Relaxed structures: Er3Si5 on CdTe(001)

The contact is strained to fit the semiconductor's face, in one or more orientations, and the learned potential PET-MAD chose the terminations. DFT then relaxed each cell, with the semiconductor's middle held.

A periodic cell with two interfaces (Cd35Er36Si45Te42), relaxed in r2SCAN:
158
Lattice="4.6391 4.6391 0 -13.9172 9.2781 0 -7.6949 3.1799 40.0301" pbc="T T T"
Cd -2.319 2.32 0
Cd 2.32 2.32 0
Cd -6.959 6.959 0
Cd -2.319 6.959 0
Cd -6.959 11.598 0
Te -6.959 4.639 1.64
Te -2.319 4.639 1.64
Te 2.319 4.639 1.64
Te -11.598 9.278 1.64
Te -6.959 9.278 1.64
Cd -4.639 4.639 3.28
Cd 0 4.639 3.28
Cd -13.917 9.278 3.28
Cd -9.278 9.278 3.28
Cd -4.639 9.278 3.28
Te 0 2.32 4.92
Te -9.278 6.959 4.92
Te -4.639 6.959 4.92
Te 0 6.959 4.92
Te -9.278 11.598 4.92
Cd -11.604 11.634 6.54
Cd -6.966 11.655 6.507
Cd -2.304 2.404 6.571
Cd -6.929 6.85 6.604
Cd -2.294 6.887 6.659
Te -7.1 9.318 8.12
Te 2.23 4.634 8.188
Te -11.705 9.292 8.196
Te -2.518 4.6 8.261
Te -6.862 4.649 8.47
Cd -4.741 9.653 9.586
Cd -0.21 4.559 9.831
Cd -14.059 9.262 9.824
Cd -9.378 9.402 9.764
Cd -5.966 4.415 11.361
Te -13.469 11.496 11.551
Te 1.27 6.313 11.683
Te -9.83 7.276 11.676
Te -5.343 7.912 11.742
Te -9.417 11.548 11.666
Te -2.521 5.419 11.932
Er -0.187 4.781 13.803
Er -3.956 3.701 13.87
Er -2.88 7.569 13.902
Er -12.293 7.902 13.87
Er -8.92 9.135 13.871
Er -5.427 9.893 13.945
Er -15.222 10.641 13.868
Er -11.58 11.457 13.854
Er -6.267 6.314 13.988
Si -13.365 9.67 15.829
Si -13.589 12.044 15.838
Si -11.624 13.484 15.837
Si -3.36 1.712 15.86
Si -1.883 3.652 15.855
Si -5.895 4.268 15.924
Si -8.059 5.257 15.937
Si -3.953 5.741 15.913
Si -1.116 6.511 15.896
Si -10.034 7.337 15.903
Si -4.873 7.933 15.949
Si -7.256 8.118 15.918
Si -10.965 9.527 15.856
Si -7.374 10.522 15.89
Si -9.536 11.514 15.869
Er -3.924 3.689 17.946
Er -12.394 7.913 17.932
Er -15.17 10.62 17.9
Er -11.605 11.453 17.911
Er -14.009 14.055 17.937
Er -6.274 6.35 17.97
Er -2.84 7.531 17.977
Er -8.98 9.124 17.969
Er -5.455 9.911 17.972
Si -1.864 3.712 20.015
Si -3.912 5.745 20.046
Si -1.06 6.557 20.033
Si -11.013 9.493 20.045
Si -13.412 9.633 20.022
Si -17.222 11.022 20.01
Si -9.571 11.482 20.035
Si -13.583 12.022 20.001
Si -11.624 13.48 20.006
Si -5.887 4.304 20.053
Si -8.067 5.271 20.082
Si -10.058 7.303 20.073
Si -4.874 7.938 20.078
Si -7.263 8.095 20.082
Si -7.398 10.495 20.079
Er -3.934 3.703 22.108
Er -2.845 7.52 22.14
Er -12.4 7.9 22.14
Er -15.169 10.647 22.081
Er -11.604 11.448 22.11
Er -13.981 14.071 22.085
Er -6.276 6.336 22.199
Er -8.983 9.102 22.195
Er -5.447 9.894 22.209
Si -17.233 11.034 24.109
Si -13.561 12.034 24.133
Si -15.766 12.987 24.101
Si -11.599 13.514 24.119
Si -5.906 4.233 24.206
Si -3.941 5.707 24.202
Si -1.102 6.491 24.156
Si -10.085 7.337 24.244
Si -13.45 9.639 24.154
Si -9.551 11.485 24.185
Si -8.065 5.239 24.277
Si -4.855 7.903 24.262
Si -7.231 8.103 24.281
Si -11.041 9.529 24.253
Si -7.393 10.526 24.283
Er -3.905 3.646 26.129
Er -15.207 10.733 26.1
Er -13.897 14.062 26.066
Er -6.231 6.227 26.221
Er -2.818 7.373 26.248
Er -9.015 9.154 26.241
Er -11.577 11.567 26.203
Er -12.466 8.011 26.283
Er -5.453 9.889 26.253
Te -15.784 13.572 28.19
Te -13.29 10.386 28.268
Te -9.988 7.345 28.443
Te -9.485 11.246 28.38
Te -5.782 3.903 28.477
Te -5.35 7.913 28.521
Cd -11.945 13.851 28.631
Cd -7.752 7.889 30.219
Cd -12.258 7.953 30.272
Cd -3.185 7.857 30.375
Cd -17.3 12.584 30.369
Te -16.953 10.075 31.522
Te -12.287 10.296 31.788
Te -7.746 5.585 31.885
Te -7.724 10.167 31.853
Te -17.004 14.865 31.983
Cd -14.589 10.117 33.369
Cd -14.501 14.75 33.426
Cd -10.09 5.504 33.507
Cd -5.451 5.507 33.538
Cd -10.111 10.124 33.485
Te -10.014 7.819 35.11
Te -5.375 7.819 35.11
Te -19.293 12.458 35.11
Te -14.654 12.458 35.11
Te -10.014 12.458 35.11
Cd -12.334 7.819 36.75
Cd -7.695 7.819 36.75
Cd -3.056 7.819 36.75
Cd -16.973 12.458 36.75
Cd -12.334 12.458 36.75
Te -7.695 5.499 38.39
Te -16.973 10.138 38.39
Te -12.334 10.138 38.39
Te -7.695 10.139 38.39
Te -16.973 14.778 38.39

A periodic cell with two interfaces (Cd28Er29Si41Te32), relaxed in r2SCAN:
130
Lattice="4.6391 4.6391 0 -9.2781 9.2781 0 -0.6435 0.7947 42.5641" pbc="T T T"
Cd -2.32 2.32 0
Cd 2.32 2.32 0
Cd -6.959 6.959 0
Cd -2.32 6.959 0
Te -2.32 4.639 1.64
Te 2.32 4.639 1.64
Te -6.959 9.278 1.64
Te -2.32 9.278 1.64
Cd 0 4.639 3.28
Cd -4.639 9.278 3.28
Cd 0 9.278 3.28
Cd -4.639 13.917 3.28
Te 0 2.319 4.92
Te -4.639 6.959 4.92
Te 0 6.959 4.92
Te -4.639 11.598 4.92
Cd -2.313 11.522 6.538
Cd -2.343 6.939 6.601
Cd 2.324 6.952 6.581
Cd -6.96 11.602 6.567
Te -6.774 9.23 8.137
Te 2.199 4.62 8.246
Te -2.168 4.609 8.276
Te -2.463 9.289 8.28
Cd 0.037 8.738 9.467
Cd -9.221 9.322 9.485
Cd -4.727 9.532 10.129
Cd 0.099 4.623 10.305
Te 0.306 1.991 11.458
Te -0.605 7.063 11.527
Te -4.438 11.993 11.652
Te -4.857 8.07 12.659
Er -6.582 10.486 13.221
Er -2.514 10.982 13.904
Si 0.835 4.614 13.986
Er 3.646 4.944 14.03
Er 0.799 7.596 14.149
Si -1.032 3.183 14.192
Si -4.656 5.533 15.43
Si -7.793 8.785 15.361
Si -4.95 11.669 15.428
Si -1.73 8.504 15.478
Er -1.635 5.477 15.932
Er -4.746 8.595 15.865
Er 1.362 2.494 16.039
Si 1.426 5.497 16.067
Si -1.538 2.535 16.432
Si -4.012 6.216 17.628
Si -7.138 9.336 17.598
Si -2.407 7.9 17.713
Er -2.427 10.889 17.651
Si -5.45 10.968 17.663
Si 0.276 4.388 17.845
Er 3.757 4.644 17.803
Er 0.528 7.865 17.776
Si -1.561 2.558 19.273
Er -4.821 8.54 19.49
Er -1.71 5.504 19.633
Si 1.387 5.51 19.647
Si -7.915 8.557 19.646
Er 1.396 2.397 19.66
Si -4.83 5.46 19.663
Si -4.936 11.509 19.94
Si -1.878 8.432 19.999
Er 3.711 4.808 21.428
Er 0.693 7.836 21.426
Er -2.394 10.974 21.449
Si -0.942 3.169 21.515
Si -3.704 6.586 21.48
Si -6.791 9.635 21.482
Si 0.742 4.872 21.848
Si -5.04 11.462 22.685
Si -1.862 8.376 22.856
Si -7.982 8.521 23.233
Er 1.334 2.364 23.335
Si -4.807 5.415 23.261
Si -2.039 2.131 23.404
Er -1.732 5.449 23.396
Er -4.805 8.545 23.368
Si 0.777 4.905 25.035
Si -5.465 10.976 24.965
Si -2.373 7.893 25.146
Er -2.421 10.893 25.128
Er 3.768 4.809 25.237
Si -7.095 9.321 25.236
Si -0.92 3.196 25.255
Si -4.034 6.273 25.268
Er 0.638 7.883 25.353
Er -7.684 11.739 26.768
Er -4.761 8.755 26.905
Si -4.631 11.861 26.936
Er -1.68 5.533 27.054
Si -1.793 8.573 27.342
Si -1.532 2.455 27.445
Si 1.291 5.382 27.378
Si -4.749 5.655 27.409
Si -7.577 8.927 27.543
Si -5.687 10.846 28.748
Er -2.684 10.978 28.79
Er -5.489 13.825 28.849
Er 0.534 7.81 29.113
Er 0.162 3.604 29.667
Te -2.194 5.35 30.204
Te -1.678 9.123 30.846
Te -8.139 10.301 30.983
Te 1.797 5.728 31.126
Cd -5.313 11.544 31.34
Cd -0.655 5.545 32.664
Cd -0.621 0.859 33.145
Cd -5.428 5.558 33.183
Te -5.283 8.062 34.22
Te -5.269 12.223 34.245
Te -0.67 3.306 34.455
Te -0.683 7.691 34.508
Cd -7.513 7.744 35.931
Cd 1.747 3.109 35.987
Cd -3.145 7.742 36.007
Cd 1.654 7.75 36.071
Te -2.963 5.434 37.644
Te 1.676 5.434 37.644
Te -7.602 10.073 37.644
Te -2.963 10.073 37.644
Cd -0.643 0.795 39.284
Cd -5.283 5.434 39.284
Cd -0.644 5.434 39.284
Cd -5.283 10.073 39.284
Te -0.644 3.114 40.924
Te -5.283 7.753 40.924
Te -0.644 7.753 40.924
Te -5.283 12.392 40.924
